Relaxed point defects in MgZr2N3 (Pnma)

Each is one defect in a periodic cell, named by the atoms that it adds and removes. Nearby atoms may have rearranged, and its site needn't be the most stable one. Unless it was free, the lattice is the bulk crystal's, which may come from another functional.

One interstitial Cl atom (ClMg16N48Zr32), relaxed in r2SCAN with the lattice free:
97
Lattice="6.4598 9.1119 -0.0038 -6.4355 9.0947 0.0106 6.4369 0.0122 9.6519" pbc="T T T"
Zr 4.114 5.7 0.746
Mg 0.791 14.799 0.741
Mg 0.817 1.136 0.761
N 0.878 3.437 0.803
Zr -2.485 5.651 0.825
N -2.382 7.962 0.768
N 0.927 8.039 0.841
N 4.07 7.964 0.773
Zr 4.094 10.227 0.791
Zr -2.375 10.254 0.778
Mg 0.848 10.268 0.762
N -2.376 12.519 0.768
N 0.88 12.507 0.813
N 0.871 17.113 0.814
Mg 1.019 5.651 0.983
N 4.041 12.354 1.06
Zr -0.763 7.972 2.336
Zr 5.696 7.974 2.342
Zr -0.745 12.501 2.328
Zr -0.79 3.401 2.398
Zr 2.476 3.397 2.426
N -0.75 5.674 2.382
N 2.51 5.687 2.414
Zr -4 7.98 2.415
Zr 2.471 7.986 2.434
N -3.965 10.246 2.382
N -0.751 10.235 2.377
N 2.475 10.231 2.411
N 5.71 10.242 2.382
Zr 2.453 12.484 2.424
N -0.735 14.794 2.363
N 2.457 14.78 2.386
N 4.097 3.417 3.879
N -2.344 7.966 3.947
Zr 0.854 14.8 3.925
N 0.85 3.411 3.991
Zr 0.851 5.709 4.04
Mg 4.041 5.698 3.985
N 0.854 7.967 3.993
N 4.104 7.971 3.967
N 7.291 7.966 3.976
Mg -2.404 10.227 3.99
Zr 0.851 10.219 3.991
Mg 4.048 10.236 4.024
Zr 7.312 10.223 3.991
N 0.84 12.512 3.993
N 4.109 12.517 4.005
Mg 4.055 14.797 4.008
Mg 2.428 3.391 5.514
Mg 8.96 8.008 5.537
Mg 2.515 12.492 5.544
N 2.497 14.799 5.546
Zr 5.619 3.41 5.563
N 2.408 5.69 5.617
N 5.67 5.677 5.594
Zr -0.785 7.956 5.58
Mg 2.497 7.982 5.583
Zr 5.686 7.974 5.594
N -0.76 10.233 5.583
N 2.426 10.247 5.629
N 8.849 10.205 5.579
N 5.673 10.252 5.593
Zr 5.662 12.528 5.611
N 5.684 14.8 5.58
N 3.963 3.234 6.84
Zr 7.496 5.696 7.012
Zr 4.048 1.155 7.12
Zr 3.973 5.665 7.12
N 0.821 7.988 7.201
N 4.061 7.977 7.217
N 7.316 8 7.162
Zr 0.853 10.237 7.226
Zr 4.054 10.266 7.162
Zr 7.313 10.267 7.197
N 4.053 12.523 7.206
N 7.278 12.538 7.202
N 0.825 12.551 7.209
Zr 4.133 14.807 7.191
N 4.064 17.067 7.204
Zr 0.818 5.7 7.257
N 5.633 1.142 8.781
N 4.223 4.488 8.767
N 8.935 5.711 8.788
Zr 2.418 7.977 8.824
Zr 8.892 7.982 8.795
Mg 5.703 8.309 8.83
N 2.438 10.268 8.818
N 5.66 10.328 8.785
N 8.931 10.27 8.8
Zr 2.462 12.546 8.805
Mg 5.735 12.517 8.837
Zr 8.925 12.549 8.804
N 5.637 14.802 8.802
Mg 5.714 17.11 8.835
Mg 5.789 3.253 8.875
N 2.215 5.829 8.866
Cl 5.988 6.096 8.931
